Relaxed structures from a DFT study of these cases:
- a single Ag adatom on monolayer WSe2
- a 2-atom Ag cluster on monolayer WSe2
- a 3-atom Ag cluster on monolayer WSe2
- a 4-atom Ag cluster on monolayer WSe2
- a 5-atom Ag cluster on monolayer WSe2
- a 6-atom Ag cluster on monolayer WSe2

They can include metastable forms and reference structures, such as a clean host or a free molecule. Learned potentials proposed many of the starting structures, and made any amorphous part.

A clean slab (32 Se and 16 W atoms), relaxed in r2SCAN+rVV10:
48
Lattice="13.1976 0 0 6.5988 11.4295 0 0 0 21.8" pbc="T T F"
Se 1.65 0.952 2
Se 4.949 0.952 2
Se 8.248 0.952 2
Se 11.548 0.952 2
Se 3.299 3.81 2
Se 6.599 3.81 2
Se 9.898 3.81 2
Se 13.198 3.81 2
Se 4.949 6.667 2
Se 8.248 6.667 2
Se 11.548 6.667 2
Se 14.847 6.667 2
Se 6.599 9.524 2
Se 9.898 9.524 2
Se 13.198 9.524 2
Se 16.497 9.524 2
W 0 0 3.665
W 3.299 0 3.665
W 6.599 0 3.665
W 9.898 0 3.665
W 1.65 2.857 3.665
W 4.949 2.857 3.665
W 8.248 2.857 3.665
W 11.548 2.857 3.665
W 3.299 5.715 3.665
W 6.599 5.715 3.665
W 9.898 5.715 3.665
W 13.198 5.715 3.665
W 4.949 8.572 3.665
W 8.248 8.572 3.665
W 11.548 8.572 3.665
W 14.847 8.572 3.665
Se 1.65 0.952 5.329
Se 4.949 0.952 5.329
Se 8.248 0.952 5.329
Se 11.548 0.952 5.329
Se 3.299 3.81 5.329
Se 6.599 3.81 5.329
Se 9.898 3.81 5.329
Se 13.198 3.81 5.329
Se 4.949 6.667 5.329
Se 8.248 6.667 5.329
Se 11.548 6.667 5.329
Se 14.847 6.667 5.329
Se 6.599 9.524 5.329
Se 9.898 9.524 5.329
Se 13.198 9.524 5.329
Se 16.497 9.524 5.329

A slab (1 Ag, 32 Se and 16 W atoms, net moment 1 μB), relaxed in r2SCAN+rVV10:
49
Lattice="13.1976 0 0 6.5988 11.4295 0 0 0 21.8" pbc="T T F"
Se 1.648 0.954 2.005
Se 4.947 0.954 1.995
Se 8.251 0.954 1.994
Se 11.55 0.954 2.005
Se 3.294 3.807 2.005
Se 6.599 3.809 2.004
Se 9.904 3.807 2.005
Se 13.198 3.808 2.005
Se 4.949 6.668 2.004
Se 8.249 6.668 2.004
Se 11.548 6.665 1.994
Se 14.848 6.665 1.994
Se 6.599 9.531 2.005
Se 9.896 9.526 1.994
Se 13.198 9.525 1.992
Se 16.5 9.526 1.994
W 6.598 0 3.656
W 13.197 0.003 3.675
W 4.946 2.854 3.666
W 8.249 2.854 3.666
W 11.551 2.855 3.675
W 14.843 2.855 3.675
W 6.598 5.715 3.666
W 9.9 5.715 3.666
W 13.196 5.721 3.657
W 16.493 5.714 3.666
W 8.249 8.574 3.666
W 11.547 8.571 3.655
W 14.847 8.572 3.655
W 18.144 8.575 3.666
W 9.903 11.425 3.657
W 16.49 11.426 3.657
Se 4.954 0.948 5.325
Se 8.245 0.948 5.326
Se 1.652 0.951 5.34
Se 11.546 0.952 5.34
Se 3.302 3.811 5.335
Se 6.599 3.808 5.328
Se 9.897 3.811 5.335
Se 13.198 3.813 5.34
Se 4.948 6.668 5.328
Se 8.251 6.668 5.328
Se 11.549 6.674 5.327
Se 14.846 6.673 5.325
Se 6.599 9.522 5.335
Se 9.905 9.522 5.327
Se 13.198 9.525 5.318
Se 16.491 9.523 5.326
Ag 13.201 1.907 7.499

A slab (1 Ag, 32 Se and 16 W atoms, net moment 1 μB), relaxed in r2SCAN+rVV10:
49
Lattice="13.1976 0 0 6.5988 11.4295 0 0 0 21.8" pbc="T T F"
Se 1.649 0.953 1.997
Se 4.948 0.954 1.999
Se 8.249 0.954 1.999
Se 11.548 0.952 1.996
Se 3.299 3.809 1.998
Se 6.599 3.813 2.002
Se 9.899 3.81 1.998
Se 13.198 3.809 1.997
Se 4.952 6.665 2.002
Se 8.245 6.665 2.002
Se 11.546 6.665 1.999
Se 14.848 6.665 1.999
Se 6.599 9.525 1.998
Se 9.896 9.524 1.999
Se 13.197 9.524 1.999
Se 16.499 9.524 1.999
W 3.298 0.001 3.663
W 6.599 0.002 3.664
W 9.9 0.001 3.663
W 13.198 0.003 3.662
W 4.946 2.858 3.664
W 8.252 2.858 3.664
W 11.55 2.856 3.662
W 14.845 2.856 3.662
W 3.299 5.712 3.664
W 6.599 5.715 3.671
W 9.899 5.712 3.664
W 13.198 5.713 3.663
W 4.952 8.574 3.664
W 8.246 8.574 3.664
W 11.547 8.572 3.664
W 14.849 8.571 3.664
Se 1.648 0.953 5.328
Se 4.948 0.951 5.329
Se 8.249 0.951 5.329
Se 11.549 0.953 5.328
Se 3.295 3.807 5.332
Se 6.599 3.803 5.339
Se 9.903 3.807 5.332
Se 13.197 3.808 5.328
Se 4.944 6.671 5.339
Se 8.254 6.67 5.339
Se 11.55 6.667 5.329
Se 14.845 6.667 5.329
Se 6.599 9.53 5.332
Se 9.899 9.526 5.329
Se 13.198 9.525 5.327
Se 16.496 9.526 5.329
Ag 6.602 5.715 7.504

A clean slab (32 Se and 16 W atoms), relaxed in PBEsol:
48
Lattice="13.0828 0 0 6.5414 11.33 0 0 0 21.6103" pbc="T T F"
Se 1.635 0.944 1.96
Se 4.906 0.944 1.96
Se 8.177 0.944 1.96
Se 11.447 0.944 1.96
Se 3.271 3.777 1.96
Se 6.541 3.777 1.96
Se 9.812 3.777 1.96
Se 13.083 3.777 1.96
Se 4.906 6.609 1.96
Se 8.177 6.609 1.96
Se 11.447 6.609 1.96
Se 14.718 6.609 1.96
Se 6.541 9.442 1.96
Se 9.812 9.442 1.96
Se 13.083 9.442 1.96
Se 16.354 9.442 1.96
W 0 0 3.633
W 3.271 0 3.633
W 6.541 0 3.633
W 9.812 0 3.633
W 1.635 2.832 3.633
W 4.906 2.832 3.633
W 8.177 2.832 3.633
W 11.447 2.832 3.633
W 3.271 5.665 3.633
W 6.541 5.665 3.633
W 9.812 5.665 3.633
W 13.083 5.665 3.633
W 4.906 8.497 3.633
W 8.177 8.497 3.633
W 11.447 8.497 3.633
W 14.718 8.497 3.633
Se 1.635 0.944 5.305
Se 4.906 0.944 5.305
Se 8.177 0.944 5.305
Se 11.447 0.944 5.305
Se 3.271 3.777 5.305
Se 6.541 3.777 5.305
Se 9.812 3.777 5.305
Se 13.083 3.777 5.305
Se 4.906 6.609 5.305
Se 8.177 6.609 5.305
Se 11.447 6.609 5.305
Se 14.718 6.609 5.305
Se 6.541 9.442 5.305
Se 9.812 9.442 5.305
Se 13.083 9.442 5.305
Se 16.354 9.442 5.305

A slab (1 Ag, 32 Se and 16 W atoms, net moment 1 μB), relaxed in PBEsol:
49
Lattice="13.0828 0 0 6.5414 11.33 0 0 0 21.6103" pbc="T T F"
Se 1.63 0.947 1.964
Se 4.906 0.945 1.953
Se 8.176 0.945 1.953
Se 11.452 0.947 1.965
Se 3.266 3.774 1.964
Se 6.541 3.776 1.961
Se 9.816 3.774 1.964
Se 13.082 3.771 1.965
Se 4.906 6.609 1.961
Se 8.177 6.609 1.961
Se 11.446 6.609 1.953
Se 14.719 6.609 1.953
Se 6.541 9.447 1.964
Se 9.811 9.441 1.953
Se 13.083 9.442 1.951
Se 16.354 9.441 1.953
W 6.542 0 3.626
W 13.083 0.003 3.645
W 4.905 2.829 3.633
W 8.178 2.829 3.633
W 11.45 2.831 3.645
W 14.716 2.831 3.644
W 6.542 5.665 3.634
W 9.816 5.666 3.633
W 13.083 5.671 3.623
W 16.35 5.666 3.633
W 8.179 8.5 3.633
W 11.448 8.498 3.626
W 14.718 8.498 3.626
W 17.987 8.5 3.633
W 9.818 11.327 3.623
W 16.348 11.327 3.623
Se 1.635 0.945 5.32
Se 4.909 0.94 5.303
Se 8.173 0.94 5.303
Se 11.448 0.944 5.32
Se 3.275 3.779 5.312
Se 6.541 3.775 5.305
Se 9.807 3.779 5.312
Se 13.083 3.776 5.32
Se 4.905 6.61 5.305
Se 8.178 6.61 5.305
Se 11.45 6.614 5.303
Se 14.716 6.614 5.303
Se 6.541 9.436 5.312
Se 9.817 9.442 5.303
Se 13.083 9.442 5.298
Se 16.348 9.441 5.303
Ag 13.084 1.889 7.43

A clean slab (32 Se and 16 W atoms), relaxed in rev-vdW-DF2:
48
Lattice="13.2181 0 0 6.609 11.4472 0 0 0 21.8338" pbc="T T F"
Se 1.652 0.954 1.99
Se 4.957 0.954 1.99
Se 8.261 0.954 1.99
Se 11.566 0.954 1.99
Se 3.305 3.816 1.99
Se 6.609 3.816 1.99
Se 9.914 3.816 1.99
Se 13.218 3.816 1.99
Se 4.957 6.678 1.99
Se 8.261 6.678 1.99
Se 11.566 6.678 1.99
Se 14.87 6.678 1.99
Se 6.609 9.539 1.99
Se 9.914 9.539 1.99
Se 13.218 9.539 1.99
Se 16.523 9.539 1.99
W 0 0 3.67
W 3.304 0 3.67
W 6.609 0 3.67
W 9.914 0 3.67
W 1.652 2.862 3.67
W 4.957 2.862 3.67
W 8.261 2.862 3.67
W 11.566 2.862 3.67
W 3.304 5.724 3.67
W 6.609 5.724 3.67
W 9.914 5.724 3.67
W 13.218 5.724 3.67
W 4.957 8.585 3.67
W 8.261 8.585 3.67
W 11.566 8.585 3.67
W 14.87 8.585 3.67
Se 1.652 0.954 5.351
Se 4.957 0.954 5.351
Se 8.261 0.954 5.351
Se 11.566 0.954 5.351
Se 3.305 3.816 5.351
Se 6.609 3.816 5.351
Se 9.914 3.816 5.351
Se 13.218 3.816 5.351
Se 4.957 6.678 5.351
Se 8.261 6.678 5.351
Se 11.566 6.678 5.351
Se 14.87 6.678 5.351
Se 6.609 9.539 5.351
Se 9.914 9.539 5.351
Se 13.218 9.539 5.351
Se 16.523 9.539 5.351

A slab (1 Ag, 32 Se and 16 W atoms, net moment 1 μB), relaxed in rev-vdW-DF2:
49
Lattice="13.2181 0 0 6.609 11.4472 0 0 0 21.8338" pbc="T T F"
Se 1.648 0.956 1.993
Se 4.958 0.955 1.982
Se 8.26 0.956 1.982
Se 11.57 0.956 1.994
Se 3.3 3.813 1.994
Se 6.609 3.816 1.991
Se 9.918 3.813 1.994
Se 13.218 3.811 1.993
Se 4.957 6.678 1.991
Se 8.261 6.678 1.992
Se 11.564 6.678 1.983
Se 14.872 6.678 1.982
Se 6.609 9.544 1.994
Se 9.913 9.537 1.982
Se 13.218 9.539 1.983
Se 16.523 9.537 1.982
W 6.609 0 3.664
W 13.218 0.003 3.682
W 4.956 2.859 3.671
W 8.262 2.859 3.671
W 11.568 2.86 3.682
W 14.868 2.86 3.681
W 6.609 5.724 3.672
W 9.917 5.724 3.671
W 13.218 5.731 3.659
W 16.519 5.724 3.671
W 8.263 8.588 3.671
W 11.566 8.585 3.664
W 14.87 8.585 3.664
W 18.173 8.588 3.671
W 9.92 11.443 3.659
W 16.516 11.443 3.659
Se 8.259 0.95 5.349
Se 4.959 0.95 5.349
Se 11.568 6.681 5.349
Se 14.868 6.681 5.349
Se 9.918 9.54 5.349
Se 13.218 9.539 5.344
Se 16.518 9.54 5.349
Se 1.655 0.953 5.361
Se 11.563 0.953 5.361
Se 3.308 3.818 5.358
Se 6.609 3.814 5.351
Se 9.91 3.818 5.358
Se 13.218 3.818 5.361
Se 4.955 6.678 5.351
Se 8.263 6.678 5.351
Se 6.609 9.535 5.358
Ag 13.22 1.909 7.542

A slab (2 Ag, 32 Se and 16 W atoms), relaxed in r2SCAN+rVV10:
50
Lattice="13.1976 0 0 6.5988 11.4295 0 0 0 21.8" pbc="T T F"
Se 1.649 0.949 2.011
Se 4.946 0.955 2.001
Se 8.248 0.959 1.999
Se 11.552 0.954 2.001
Se 3.298 3.805 2
Se 6.598 3.814 2.008
Se 9.898 3.815 2.009
Se 13.199 3.805 2
Se 4.951 6.657 1.992
Se 8.248 6.676 2.022
Se 11.545 6.657 1.992
Se 14.847 6.662 1.991
Se 6.605 9.525 1.995
Se 9.892 9.524 1.995
Se 13.198 9.528 1.985
Se 16.496 9.528 1.985
W 11.554 8.565 3.643
W 18.14 8.565 3.643
W 6.599 0 3.66
W 9.899 -0.001 3.659
W 4.947 2.858 3.67
W 8.248 2.86 3.671
W 11.551 2.858 3.669
W 14.847 2.862 3.667
W 3.298 5.713 3.66
W 6.59 5.718 3.674
W 9.907 5.718 3.674
W 13.198 5.713 3.66
W 8.249 8.587 3.681
W 14.847 8.572 3.65
W 9.903 11.424 3.669
W 19.792 11.424 3.669
Se 1.65 0.944 5.344
Se 8.249 0.947 5.327
Se 4.954 0.95 5.334
Se 11.543 0.95 5.334
Se 3.298 3.815 5.333
Se 6.597 3.809 5.336
Se 9.901 3.809 5.336
Se 13.199 3.815 5.333
Se 4.937 6.672 5.33
Se 11.56 6.673 5.331
Se 14.847 6.671 5.32
Se 6.575 9.523 5.327
Se 9.922 9.523 5.327
Se 13.199 9.519 5.317
Se 16.495 9.52 5.317
Se 8.248 6.673 5.352
Ag 8.249 10.685 7.688
Ag 8.269 8.104 7.783

A slab (2 Ag, 32 Se and 16 W atoms), relaxed in r2SCAN+rVV10:
50
Lattice="13.1976 0 0 6.5988 11.4295 0 0 0 21.8" pbc="T T F"
Se 1.65 0.949 2.012
Se 4.945 0.955 2.001
Se 8.249 0.96 2
Se 11.552 0.955 2.001
Se 3.298 3.805 2
Se 6.599 3.815 2.009
Se 9.899 3.815 2.009
Se 13.199 3.805 2
Se 4.951 6.657 1.993
Se 8.248 6.677 2.022
Se 11.546 6.657 1.992
Se 14.847 6.662 1.99
Se 6.606 9.524 1.995
Se 9.891 9.524 1.995
Se 13.199 9.528 1.984
Se 16.495 9.528 1.984
W 11.554 8.566 3.642
W 14.847 8.572 3.649
W 18.14 8.566 3.641
W 6.598 -0.001 3.659
W 9.899 -0.001 3.659
W 4.947 2.858 3.67
W 8.248 2.861 3.671
W 11.551 2.858 3.67
W 14.847 2.862 3.667
W 3.297 5.712 3.66
W 6.591 5.719 3.675
W 9.906 5.719 3.674
W 13.199 5.712 3.66
W 8.248 8.586 3.682
W 9.903 11.424 3.669
W 19.791 11.424 3.669
Se 1.65 0.943 5.347
Se 8.249 0.947 5.326
Se 4.955 0.951 5.333
Se 11.543 0.95 5.334
Se 3.297 3.814 5.333
Se 6.596 3.81 5.336
Se 9.901 3.81 5.336
Se 13.199 3.814 5.333
Se 4.937 6.673 5.33
Se 11.56 6.673 5.33
Se 14.847 6.67 5.32
Se 6.574 9.523 5.326
Se 9.923 9.523 5.326
Se 13.2 9.519 5.316
Se 16.495 9.519 5.316
Se 8.249 6.674 5.356
Ag 8.249 10.673 7.713
Ag 8.25 8.093 7.807

A slab (2 Ag, 32 Se and 16 W atoms), relaxed in r2SCAN+rVV10:
50
Lattice="13.1976 0 0 6.5988 11.4295 0 0 0 21.8" pbc="T T F"
Se 1.65 0.952 2.005
Se 4.947 0.953 1.997
Se 8.251 0.952 1.997
Se 11.549 0.952 2.003
Se 3.3 3.809 1.998
Se 6.599 3.81 1.998
Se 9.9 3.809 1.997
Se 13.197 3.809 2.001
Se 4.951 6.668 1.999
Se 8.248 6.669 1.998
Se 11.547 6.671 1.998
Se 14.847 6.668 2.011
Se 6.6 9.525 2.005
Se 9.901 9.523 2.005
Se 13.195 9.524 1.998
Se 16.498 9.525 2.001
W 3.301 -0.001 3.667
W 6.597 0.002 3.657
W 9.897 -0.001 3.666
W 13.196 0 3.668
W 4.949 2.856 3.662
W 8.248 2.857 3.661
W 11.547 2.857 3.666
W 14.846 2.86 3.666
W 3.311 5.707 3.662
W 6.599 5.715 3.663
W 9.895 5.714 3.657
W 13.186 5.71 3.665
W 8.249 8.57 3.667
W 11.55 8.57 3.671
W 14.844 8.583 3.665
W 18.143 8.57 3.667
Se 1.651 0.953 5.33
Se 4.952 0.953 5.328
Se 8.247 0.954 5.325
Se 11.547 0.953 5.33
Se 3.303 3.806 5.33
Se 6.601 3.809 5.325
Se 9.897 3.811 5.326
Se 13.196 3.809 5.334
Se 4.954 6.666 5.33
Se 8.25 6.665 5.328
Se 11.543 6.665 5.333
Se 14.846 6.668 5.314
Se 6.599 9.524 5.33
Se 9.9 9.524 5.335
Se 13.197 9.531 5.333
Se 16.496 9.527 5.334
Ag 13.718 7.325 7.612
Ag 12.424 8.093 9.657

A slab (2 Ag, 32 Se and 16 W atoms), relaxed in r2SCAN+rVV10:
50
Lattice="13.1976 0 0 6.5988 11.4295 0 0 0 21.8" pbc="T T F"
Se 4.95 0.949 1.997
Se 11.547 0.95 1.998
Se 1.65 0.952 1.998
Se 8.249 0.955 2.005
Se 3.298 3.811 1.995
Se 6.6 3.806 1.996
Se 9.897 3.806 1.996
Se 13.199 3.811 1.996
Se 4.948 6.668 1.999
Se 8.248 6.668 2.01
Se 11.549 6.668 1.999
Se 14.847 6.668 2
Se 6.598 9.527 1.998
Se 9.899 9.526 1.998
Se 13.197 9.525 2.003
Se 16.497 9.525 2.004
W -0.001 0.001 3.665
W 3.301 0.001 3.664
W 6.598 0.002 3.667
W 9.899 0.002 3.668
W 1.65 2.858 3.661
W 4.947 2.856 3.657
W 8.249 2.862 3.671
W 11.55 2.856 3.658
W 3.3 5.714 3.664
W 6.59 5.706 3.663
W 9.908 5.706 3.663
W 13.198 5.715 3.664
W 4.952 8.571 3.667
W 8.249 8.587 3.664
W 11.546 8.571 3.667
W 14.848 8.572 3.667
Se 1.65 0.955 5.328
Se 4.948 0.955 5.33
Se 8.248 0.954 5.336
Se 11.549 0.956 5.33
Se 3.299 3.808 5.327
Se 6.593 3.805 5.334
Se 9.904 3.806 5.334
Se 13.198 3.808 5.327
Se 4.948 6.664 5.334
Se 8.249 6.664 5.312
Se 11.549 6.665 5.334
Se 14.847 6.665 5.33
Se 6.597 9.529 5.333
Se 9.9 9.529 5.333
Se 13.197 9.525 5.331
Se 16.497 9.525 5.331
Ag 8.251 5.407 7.626
Ag 8.256 3.752 9.553

A slab (2 Ag, 32 Se and 16 W atoms), relaxed in PBEsol:
50
Lattice="13.0828 0 0 6.5414 11.33 0 0 0 21.6103" pbc="T T F"
Se 14.718 6.605 1.948
Se 13.084 9.445 1.943
Se 16.352 9.445 1.943
Se 1.635 0.942 1.974
Se 4.902 0.946 1.96
Se 11.452 0.946 1.959
Se 8.177 0.952 1.958
Se 3.268 3.77 1.959
Se 6.542 3.784 1.968
Se 9.812 3.784 1.968
Se 13.086 3.77 1.959
Se 4.909 6.599 1.952
Se 8.177 6.621 1.987
Se 11.444 6.598 1.952
Se 6.551 9.44 1.959
Se 9.803 9.44 1.959
W 6.54 -0.001 3.625
W 9.813 -0.001 3.625
W 4.903 2.833 3.636
W 8.177 2.836 3.638
W 11.45 2.833 3.635
W 14.718 2.838 3.638
W 3.268 5.662 3.625
W 6.533 5.669 3.644
W 9.821 5.669 3.645
W 13.086 5.662 3.625
W 11.455 8.491 3.61
W 14.718 8.497 3.616
W 17.981 8.491 3.61
W 9.818 11.325 3.638
W 19.619 11.325 3.638
W 8.177 8.513 3.658
Se 1.635 0.932 5.324
Se 4.912 0.943 5.308
Se 8.177 0.939 5.3
Se 11.441 0.943 5.308
Se 3.271 3.783 5.309
Se 6.538 3.775 5.311
Se 9.815 3.775 5.311
Se 13.083 3.783 5.308
Se 4.89 6.614 5.305
Se 8.177 6.613 5.335
Se 11.464 6.614 5.305
Se 14.718 6.612 5.294
Se 6.514 9.441 5.309
Se 9.839 9.441 5.309
Se 13.085 9.436 5.291
Se 16.351 9.437 5.291
Ag 8.177 10.579 7.602
Ag 8.176 8.004 7.7

A slab (2 Ag, 32 Se and 16 W atoms), relaxed in rev-vdW-DF2:
50
Lattice="13.2181 0 0 6.609 11.4472 0 0 0 21.8338" pbc="T T F"
Se 1.652 0.951 1.999
Se 4.954 0.957 1.99
Se 8.261 0.961 1.99
Se 11.569 0.957 1.99
Se 3.304 3.811 1.99
Se 6.609 3.82 1.998
Se 9.913 3.821 1.998
Se 13.219 3.811 1.99
Se 4.958 6.668 1.982
Se 8.262 6.687 2.009
Se 11.565 6.668 1.982
Se 14.87 6.673 1.981
Se 6.616 9.539 1.985
Se 9.906 9.539 1.985
Se 13.22 9.543 1.975
Se 16.52 9.543 1.975
W 11.572 8.58 3.649
W 18.169 8.58 3.649
W 6.608 -0.001 3.665
W 9.915 -0.001 3.665
W 4.955 2.863 3.675
W 8.261 2.865 3.677
W 11.568 2.863 3.675
W 14.87 2.864 3.672
W 3.302 5.721 3.666
W 6.602 5.728 3.679
W 9.92 5.728 3.679
W 13.22 5.721 3.666
W 8.261 8.598 3.688
W 14.87 8.585 3.658
W 9.918 11.443 3.674
W 19.823 11.443 3.674
Se 8.261 0.949 5.348
Se 14.87 6.68 5.343
Se 6.586 9.539 5.348
Se 9.937 9.539 5.347
Se 13.219 9.535 5.34
Se 16.522 9.535 5.34
Se 1.652 0.944 5.366
Se 4.961 0.952 5.355
Se 11.561 0.952 5.355
Se 3.303 3.819 5.355
Se 6.607 3.817 5.358
Se 9.916 3.816 5.358
Se 13.22 3.819 5.355
Se 4.946 6.683 5.351
Se 8.261 6.683 5.376
Se 11.577 6.683 5.352
Ag 8.262 10.609 7.83
Ag 8.258 8.015 7.965

A slab (2 Ag, 32 Se and 16 W atoms), relaxed in PBEsol:
50
Lattice="13.0828 0 0 6.5414 11.33 0 0 0 21.6103" pbc="T T F"
Se 1.636 0.944 1.96
Se 4.904 0.945 1.957
Se 8.177 0.944 1.954
Se 11.448 0.944 1.957
Se 3.272 3.776 1.959
Se 6.54 3.777 1.957
Se 9.812 3.776 1.954
Se 13.083 3.776 1.957
Se 4.906 6.608 1.959
Se 8.175 6.61 1.957
Se 11.446 6.612 1.957
Se 14.717 6.61 1.971
Se 6.541 9.44 1.96
Se 9.816 9.439 1.965
Se 13.079 9.44 1.957
Se 16.353 9.441 1.957
W 0 0.001 3.632
W 3.273 0.001 3.634
W 6.542 0.002 3.627
W 9.812 0.001 3.63
W 1.636 2.835 3.634
W 4.907 2.832 3.632
W 8.178 2.832 3.628
W 11.448 2.833 3.63
W 3.281 5.66 3.636
W 6.542 5.665 3.632
W 9.812 5.664 3.627
W 13.071 5.662 3.634
W 4.905 8.496 3.633
W 8.178 8.496 3.634
W 11.453 8.495 3.642
W 14.716 8.51 3.634
Se 1.635 0.944 5.306
Se 4.909 0.943 5.306
Se 8.176 0.946 5.304
Se 11.446 0.945 5.304
Se 3.274 3.772 5.31
Se 6.544 3.775 5.304
Se 9.81 3.776 5.303
Se 13.079 3.773 5.309
Se 4.912 6.609 5.31
Se 8.178 6.606 5.306
Se 11.445 6.607 5.318
Se 14.709 6.614 5.296
Se 6.541 9.441 5.306
Se 9.811 9.442 5.311
Se 13.084 9.445 5.318
Se 16.355 9.446 5.309
Ag 13.574 7.273 7.544
Ag 12.459 7.932 9.731

A slab (2 Ag, 32 Se and 16 W atoms), relaxed in rev-vdW-DF2:
50
Lattice="13.2181 0 0 6.609 11.4472 0 0 0 21.8338" pbc="T T F"
Se 1.652 0.953 1.992
Se 4.955 0.954 1.987
Se 8.263 0.954 1.986
Se 11.566 0.953 1.99
Se 3.305 3.814 1.987
Se 6.609 3.816 1.987
Se 9.914 3.814 1.986
Se 13.217 3.815 1.988
Se 4.959 6.678 1.987
Se 8.26 6.679 1.987
Se 11.564 6.68 1.986
Se 14.87 6.677 1.998
Se 6.609 9.539 1.993
Se 9.916 9.537 1.994
Se 13.215 9.539 1.986
Se 16.523 9.54 1.989
W 0 0 3.673
W 3.307 0 3.673
W 6.609 0.003 3.664
W 9.913 0 3.671
W 1.653 2.864 3.672
W 4.957 2.861 3.669
W 8.262 2.862 3.667
W 11.566 2.863 3.67
W 3.318 5.716 3.668
W 6.61 5.724 3.669
W 9.912 5.722 3.664
W 13.206 5.72 3.67
W 4.955 8.584 3.672
W 8.262 8.584 3.673
W 11.57 8.583 3.677
W 14.868 8.597 3.67
Se 6.61 3.815 5.349
Se 14.867 6.679 5.334
Se 1.653 0.955 5.353
Se 4.96 0.954 5.351
Se 8.259 0.955 5.35
Se 11.564 0.955 5.352
Se 3.308 3.812 5.354
Se 9.911 3.816 5.35
Se 13.216 3.815 5.355
Se 4.961 6.676 5.355
Se 8.262 6.674 5.352
Se 11.561 6.674 5.357
Se 6.609 9.538 5.353
Se 9.915 9.539 5.357
Se 13.219 9.546 5.357
Se 16.522 9.541 5.355
Ag 13.788 7.307 7.697
Ag 12.553 8.037 9.833

A slab (3 Ag, 32 Se and 16 W atoms, net moment 1 μB), relaxed in r2SCAN+rVV10:
51
Lattice="13.1976 0 0 6.5988 11.4295 0 0 0 21.8" pbc="T T F"
Se 1.637 0.956 1.987
Se 4.953 0.96 1.988
Se 8.255 0.956 2.001
Se 11.558 0.956 2.009
Se 3.292 3.809 2.006
Se 6.598 3.805 1.99
Se 9.906 3.813 2.008
Se 13.207 3.816 2.018
Se 4.939 6.662 1.997
Se 8.254 6.668 2.002
Se 11.547 6.655 1.985
Se 14.841 6.661 2.008
Se 6.602 9.531 2.002
Se 9.902 9.526 2.008
Se 13.206 9.523 1.99
Se 16.493 9.525 1.992
W 3.286 0.03 3.645
W 6.592 5.705 3.649
W 11.565 8.544 3.646
W 0.012 0.004 3.674
W 1.651 2.841 3.673
W 4.949 2.858 3.661
W 8.245 2.863 3.663
W 11.554 2.861 3.675
W 9.909 5.723 3.669
W 13.183 5.724 3.675
W 16.49 5.711 3.672
W 8.242 8.569 3.674
W 14.848 8.571 3.664
W 18.137 8.572 3.651
W 13.194 11.428 3.655
W 16.501 11.424 3.663
Se 4.95 0.953 5.319
Se 8.248 0.952 5.319
Se 11.547 0.952 5.335
Se 3.302 3.805 5.332
Se 6.597 3.81 5.327
Se 9.898 3.812 5.334
Se 13.204 3.812 5.339
Se 4.955 6.67 5.328
Se 8.237 6.653 5.324
Se 14.845 6.671 5.333
Se 6.583 9.521 5.328
Se 9.921 9.54 5.307
Se 13.197 9.525 5.32
Se 16.497 9.523 5.328
Se 1.659 0.93 5.364
Se 11.528 6.687 5.367
Ag 9.888 7.837 7.668
Ag 8.474 10.239 7.707
Ag 7.255 7.91 8

A slab (3 Ag, 32 Se and 16 W atoms, net moment 1 μB), relaxed in r2SCAN+rVV10:
51
Lattice="13.1976 0 0 6.5988 11.4295 0 0 0 21.8" pbc="T T F"
Se 1.652 0.954 2.007
Se 4.948 0.95 2.003
Se 8.247 0.951 2.003
Se 11.552 0.954 2.009
Se 3.298 3.809 1.997
Se 6.599 3.799 1.991
Se 9.902 3.818 2.004
Se 13.193 3.801 1.99
Se 4.942 6.671 1.986
Se 8.258 6.67 2.015
Se 11.546 6.664 2.012
Se 14.854 6.671 1.989
Se 6.606 9.528 2.008
Se 9.891 9.532 1.98
Se 13.198 9.529 2.002
Se 16.497 9.529 2.004
W 6.576 5.703 3.644
W 13.219 5.697 3.65
W 0.004 0.003 3.673
W 6.596 0.002 3.67
W 9.897 0.004 3.669
W 4.946 2.858 3.662
W 8.251 2.859 3.663
W 11.546 2.863 3.67
W 14.841 2.864 3.663
W 3.299 5.715 3.658
W 9.901 5.7 3.686
W 4.95 8.566 3.662
W 8.268 8.591 3.669
W 11.523 8.593 3.652
W 14.847 8.566 3.664
W 9.898 11.419 3.664
Se 1.655 0.96 5.333
Se 4.946 0.957 5.329
Se 8.249 0.957 5.333
Se 11.548 0.955 5.335
Se 3.298 3.812 5.324
Se 6.598 3.812 5.326
Se 9.897 3.801 5.349
Se 13.196 3.814 5.339
Se 4.947 6.664 5.324
Se 8.213 6.656 5.312
Se 11.584 6.663 5.313
Se 14.853 6.664 5.325
Se 6.601 9.523 5.333
Se 13.19 9.52 5.324
Se 16.499 9.524 5.326
Se 9.904 9.524 5.357
Ag 9.948 8.344 7.82
Ag 11.218 5.92 7.972
Ag 8.616 6.016 7.973

A slab (3 Ag, 32 Se and 16 W atoms, net moment 1 μB), relaxed in r2SCAN+rVV10:
51
Lattice="13.1976 0 0 6.5988 11.4295 0 0 0 21.8" pbc="T T F"
Se 4.948 0.95 2.003
Se 1.652 0.953 2.006
Se 8.248 0.952 2.003
Se 11.552 0.955 2.01
Se 3.299 3.809 1.996
Se 6.599 3.799 1.991
Se 9.902 3.816 2.005
Se 13.192 3.802 1.992
Se 4.942 6.672 1.986
Se 8.256 6.669 2.012
Se 11.548 6.663 2.012
Se 14.853 6.67 1.991
Se 6.605 9.528 2.007
Se 9.89 9.534 1.983
Se 13.199 9.529 2.002
Se 16.498 9.529 2.003
W 6.576 5.704 3.643
W 0.004 0.002 3.673
W 6.597 0.003 3.67
W 9.897 0.003 3.669
W 4.946 2.857 3.662
W 8.251 2.858 3.664
W 11.547 2.863 3.672
W 14.841 2.863 3.661
W 3.299 5.715 3.658
W 9.9 5.701 3.683
W 13.218 5.698 3.654
W 4.95 8.567 3.662
W 8.264 8.589 3.668
W 11.525 8.59 3.651
W 14.848 8.567 3.664
W 9.897 11.422 3.666
Se 1.652 0.96 5.334
Se 4.948 0.958 5.33
Se 8.25 0.956 5.333
Se 11.548 0.953 5.335
Se 3.298 3.811 5.324
Se 6.597 3.812 5.326
Se 9.897 3.804 5.35
Se 13.198 3.812 5.34
Se 4.947 6.664 5.324
Se 8.213 6.654 5.311
Se 11.581 6.663 5.313
Se 14.854 6.665 5.326
Se 6.601 9.523 5.335
Se 13.192 9.52 5.323
Se 16.499 9.524 5.327
Se 9.902 9.526 5.351
Ag 9.778 8.471 7.848
Ag 11.125 6.074 7.94
Ag 8.521 6.124 8.049
